Relaxed structures: Pnma Co2Si(001) on Pnna BiTaO4(010)

3 cells of Co2Si(001) on 2 of BiTaO4(010), with [100] along [001]; the film is strained by +3.4% and +2.6% in the plane and −1.9% along its normal. The learned potential PET-MAD placed the film on the substrate, for up to three pairs of terminations. DFT then relaxed up to 6 Å on each side of the interface, with the rest of the substrate held and the rest of the film rigid, and the same atoms of each slab alone.

The interface (16 Bi, 48 Co, 64 O, 24 Si and 16 Ta atoms), relaxed in r2SCAN+rVV10:
168
Lattice="4.963 0 0 0 11.2677 0 0 0 50.4" pbc="T T F"
Bi 3.577 4.12 7.006
Bi 3.577 9.754 7.006
O 4.352 2.3 7.59
O 4.352 7.934 7.59
O 0.301 4.998 7.731
O 0.301 10.632 7.731
O 2.445 0.697 8.838
O 2.577 3.676 8.814
O 2.445 6.33 8.838
O 2.577 9.309 8.814
Ta 3.711 1.939 9.39
Ta 3.711 7.573 9.39
Ta 1.134 4.866 9.474
Ta 1.134 10.5 9.474
O 0.056 3.455 10.105
O 0.056 9.089 10.105
O 4.94 0.692 10.153
O 4.94 6.326 10.153
O 2.872 2.343 11.157
O 2.872 7.977 11.157
O 2.021 5.131 11.258
O 2.021 10.764 11.258
Bi 1.36 1.408 12.354
Bi 3.603 4.225 12.354
Bi 1.36 7.042 12.354
Bi 3.603 9.859 12.354
O 2.92 0.492 13.498
O 2.043 3.309 13.498
O 2.92 6.126 13.498
O 2.043 8.943 13.498
O 0.035 2.023 14.648
O 4.928 4.84 14.648
O 0.035 7.657 14.648
O 4.928 10.474 14.648
Ta 3.722 0.765 15.293
Ta 1.241 3.581 15.293
Ta 3.722 6.398 15.293
Ta 1.241 9.215 15.293
O 2.446 2.023 15.938
O 2.517 4.84 15.938
O 2.446 7.657 15.938
O 2.517 10.474 15.938
O 4.525 0.492 17.089
O 0.438 3.309 17.089
O 4.525 6.126 17.089
O 0.438 8.943 17.089
Bi 1.121 1.408 18.232
Bi 3.842 4.225 18.232
Bi 1.121 7.042 18.232
Bi 3.842 9.859 18.232
O 4.525 2.325 19.376
O 0.438 5.142 19.376
O 4.525 7.959 19.376
O 0.438 10.776 19.376
O 2.446 0.793 20.526
O 2.517 3.61 20.526
O 2.446 6.427 20.526
O 2.517 9.244 20.526
Ta 3.722 2.052 21.171
Ta 1.241 4.869 21.171
Ta 3.722 7.686 21.171
Ta 1.241 10.503 21.171
O 0.035 0.793 21.816
O 4.928 3.61 21.816
O 0.035 6.427 21.816
O 4.928 9.244 21.816
O 2.92 2.325 22.967
O 2.043 5.142 22.967
O 2.92 7.959 22.967
O 2.043 10.776 22.967
Bi 1.36 1.408 24.11
Bi 3.603 4.225 24.11
Bi 1.36 7.042 24.11
Bi 3.603 9.859 24.11
O 2.946 0.467 25.206
O 2.009 3.361 25.218
O 3.035 6.244 25.233
O 1.991 8.948 25.282
O 0.16 1.83 26.356
O 4.68 10.172 26.422
O 4.72 4.612 26.465
O 0.256 7.359 26.729
Ta 3.71 6.183 27.028
Ta 3.756 0.687 27.063
Ta 1.214 3.424 27.111
Ta 1.192 9.17 27.069
O 2.599 2.092 27.587
O 2.222 5.017 27.578
O 2.701 7.742 27.669
O 2.184 10.674 27.652
O 4.468 0.345 28.764
O 0.476 3.273 28.815
O 0.705 8.83 28.993
O 4.114 5.943 29.289
Bi 1.429 6.826 29.293
Bi 1.419 0.478 29.743
Co 0.862 2.918 30.475
Co 1.102 9.408 30.822
Si 4.005 5.607 30.949
Si 3.824 9.325 31.238
Si 4.061 1.78 31.321
Co 1.588 5.375 31.321
Co 2.569 7.53 31.888
Co 2.618 3.461 31.97
Co 2.654 11.162 32.023
Co 0.022 7.385 32.269
Co 4.951 3.756 32.396
Co 0.074 11.165 32.358
Si 1.25 1.799 32.966
Si 1.285 9.286 33.083
Co 3.405 5.556 33.296
Si 1.063 5.588 33.352
Co 3.577 1.746 33.481
Co 3.594 9.235 33.468
Co 1.821 3.636 34.287
Co 1.84 7.448 34.295
Co 1.817 11.19 34.29
Si 4.158 7.365 34.524
Si 4.092 3.689 34.562
Si 4.147 11.139 34.564
Co 0.396 1.784 35.301
Co 0.402 9.286 35.318
Co 0.322 5.531 35.391
Co 2.854 1.784 35.802
Co 2.829 5.538 35.771
Co 2.857 9.305 35.795
Si 1.655 3.658 36.559
Si 1.655 7.414 36.559
Si 1.655 11.17 36.559
Co 4.308 3.663 36.808
Co 4.308 7.419 36.808
Co 4.308 11.175 36.808
Co 1.044 1.777 37.717
Co 1.044 5.533 37.717
Co 1.044 9.289 37.717
Si 3.7 1.782 37.966
Si 3.7 5.538 37.966
Si 3.7 9.294 37.966
Co 2.517 3.66 38.717
Co 2.517 7.416 38.717
Co 2.517 11.172 38.717
Co 0.036 3.66 39.174
Co 0.036 7.416 39.174
Co 0.036 11.172 39.174
Si 1.174 1.782 39.988
Si 1.174 5.538 39.988
Si 1.174 9.294 39.988
Co 3.495 1.782 40.237
Co 3.495 5.538 40.237
Co 3.495 9.294 40.237
Co 1.821 3.66 41.063
Co 1.821 7.416 41.063
Co 1.821 11.172 41.063
Si 4.185 3.661 41.29
Si 4.185 7.417 41.29
Si 4.185 11.173 41.29
Co 0.378 1.782 42.209
Co 0.378 5.538 42.209
Co 0.378 9.294 42.209
Co 2.802 1.782 42.587
Co 2.802 5.538 42.587
Co 2.802 9.294 42.587
Si 1.475 3.661 43.3
Si 1.475 7.417 43.3
Si 1.475 11.172 43.3
Co 4.058 3.657 43.429
Co 4.058 7.413 43.429
Co 4.058 11.169 43.429

The strained slab of Pnma Co2Si(001) alone (48 Co and 24 Si atoms), relaxed in r2SCAN+rVV10:
72
Lattice="4.963 0 0 0 11.2677 0 0 0 25.6" pbc="T T F"
Co 1.167 1.788 6.577
Co 1.167 5.544 6.577
Co 1.167 9.3 6.577
Si 3.734 1.788 6.734
Si 3.734 5.544 6.734
Si 3.734 9.3 6.734
Co 2.482 3.666 7.482
Co 2.482 7.422 7.482
Co 2.482 11.177 7.482
Co 4.899 3.666 7.801
Co 4.899 7.421 7.801
Co 4.899 11.177 7.801
Si 1.143 1.788 8.731
Si 1.143 5.544 8.731
Si 1.143 9.3 8.731
Co 3.498 1.787 8.989
Co 3.498 5.543 8.989
Co 3.498 9.299 8.989
Co 1.813 3.666 9.829
Co 1.813 7.422 9.829
Co 1.813 11.177 9.829
Si 4.143 3.665 10.062
Si 4.143 7.421 10.062
Si 4.143 11.177 10.062
Co 0.348 1.788 10.883
Co 0.348 5.543 10.883
Co 0.348 9.299 10.883
Co 2.827 1.788 11.339
Co 2.827 5.544 11.339
Co 2.827 9.3 11.339
Si 1.624 3.663 12.098
Si 1.624 7.419 12.098
Si 1.624 11.175 12.098
Co 4.277 3.668 12.347
Co 4.277 7.424 12.347
Co 4.277 11.18 12.347
Co 1.013 1.781 13.256
Co 1.013 5.537 13.256
Co 1.013 9.293 13.256
Si 3.669 1.787 13.505
Si 3.669 5.543 13.505
Si 3.669 9.298 13.505
Co 2.486 3.665 14.255
Co 2.486 7.421 14.255
Co 2.486 11.176 14.255
Co 0.005 3.665 14.713
Co 0.005 7.42 14.713
Co 0.005 11.176 14.713
Si 1.143 1.787 15.527
Si 1.143 5.543 15.527
Si 1.143 9.299 15.527
Co 3.464 1.787 15.776
Co 3.464 5.543 15.776
Co 3.464 9.299 15.776
Co 1.79 3.664 16.602
Co 1.79 7.42 16.602
Co 1.79 11.176 16.602
Si 4.154 3.666 16.829
Si 4.154 7.422 16.829
Si 4.154 11.178 16.829
Co 0.347 1.787 17.748
Co 0.347 5.543 17.748
Co 0.347 9.299 17.748
Co 2.771 1.787 18.126
Co 2.771 5.543 18.126
Co 2.771 9.299 18.126
Si 1.444 3.665 18.838
Si 1.444 7.421 18.838
Si 1.444 11.177 18.838
Co 4.027 3.662 18.968
Co 4.027 7.417 18.968
Co 4.027 11.173 18.968
